Relaxed structures from a DFT study of the aqueous cleavage of the Si-O bond of Si(OSiH3)2(OH)-OSiH3 (a cluster model of SiO2) by HF; 3 further explicit waters

They can include metastable forms and fragments. Learned potentials proposed many of the starting structures.

The reactants' complex (1 F, 17 H, 7 O and 4 Si atoms, singlet), relaxed in B3LYP-D4 in a continuum of water:
29
pbc="F F F"
O -0.082 2.083 0.396
Si -0.301 0.533 0.769
O -0.672 0.422 2.338
Si -0.361 -0.141 3.856
O 1.053 -0.337 0.458
Si 1.506 -1.941 0.518
O -1.516 -0.147 -0.1
Si -3.093 -0.608 0.179
F -0.313 2.936 -2.009
O 2.916 0.933 -1.293
O -0.572 -0.848 -2.726
O 0.969 1.27 -3.061
H -0.189 2.424 -0.54
H -0.372 1.004 4.794
H 0.967 -0.801 3.875
H -1.413 -1.113 4.229
H 1.387 -2.522 -0.838
H 2.908 -1.991 0.981
H 0.615 -2.658 1.46
H -3.871 0.554 0.666
H -3.118 -1.691 1.189
H -3.628 -1.09 -1.111
H 0.332 2.107 -2.575
H 2.365 0.636 -0.542
H 3.312 1.77 -1.005
H -0.075 -1.677 -2.643
H -0.937 -0.683 -1.833
H 1.758 1.146 -2.451
H 0.425 0.427 -2.981

The products' complex (1 F, 17 H, 7 O and 4 Si atoms, singlet), relaxed in B3LYP-D4 in a continuum of water:
29
pbc="F F F"
O 0.535 0.697 2.066
Si -0.058 1.697 0.943
O -1.609 1.451 0.618
Si -3.139 0.85 0.704
O 0.824 1.674 -0.402
Si 0.991 1.878 -2.031
O -0.153 -1.785 -0.536
Si -1.144 -1.569 -1.838
F 0.086 3.176 1.558
O 3.168 -0.087 1.531
O -0.459 -1.709 2.145
O 2.47 -1.565 -0.653
H 0.126 -0.223 2.165
H -3.091 -0.628 0.638
H -3.76 1.275 1.98
H -3.909 1.384 -0.441
H 2.135 2.787 -2.268
H 1.26 0.56 -2.647
H -0.248 2.46 -2.595
H -1.548 -0.147 -1.978
H -2.356 -2.389 -1.612
H -0.464 -1.994 -3.087
H -0.464 -1.846 1.164
H 3.516 -0.629 2.255
H 2.282 0.211 1.835
H -1.387 -1.753 2.42
H 0.842 -1.665 -0.622
H 2.784 -1.088 -1.436
H 2.772 -1.025 0.123

An intermediate (1 F, 17 H, 7 O and 4 Si atoms, singlet), relaxed in B3LYP-D4 in a continuum of water:
29
pbc="F F F"
O -0.198 -1.945 -0.257
Si 0.264 -0.746 -1.317
O -0.814 0.387 -1.847
Si -1.748 0.656 -3.18
O 1.864 -0.477 -1.57
Si 3.034 0.628 -1.226
O 0.342 0.379 0.262
Si -0.6 1.762 0.507
F 0.092 -1.735 -2.672
O -2.108 -1.624 1.715
O 1.553 -0.568 2.253
O -0.562 -0.949 3.852
H -0.344 -2.805 -0.68
H -0.906 0.769 -4.395
H -2.733 -0.438 -3.358
H -2.461 1.933 -2.949
H 2.516 2.007 -1.398
H 3.527 0.46 0.162
H 4.15 0.397 -2.172
H -0.22 2.214 1.866
H -0.252 2.8 -0.481
H -2.039 1.436 0.478
H -1.447 -1.714 0.989
H 2.182 0.066 2.631
H -2.72 -0.935 1.414
H 0.836 -0.689 2.937
H 0.862 -0.001 1.084
H -0.872 -0.115 4.236
H -1.198 -1.15 3.117
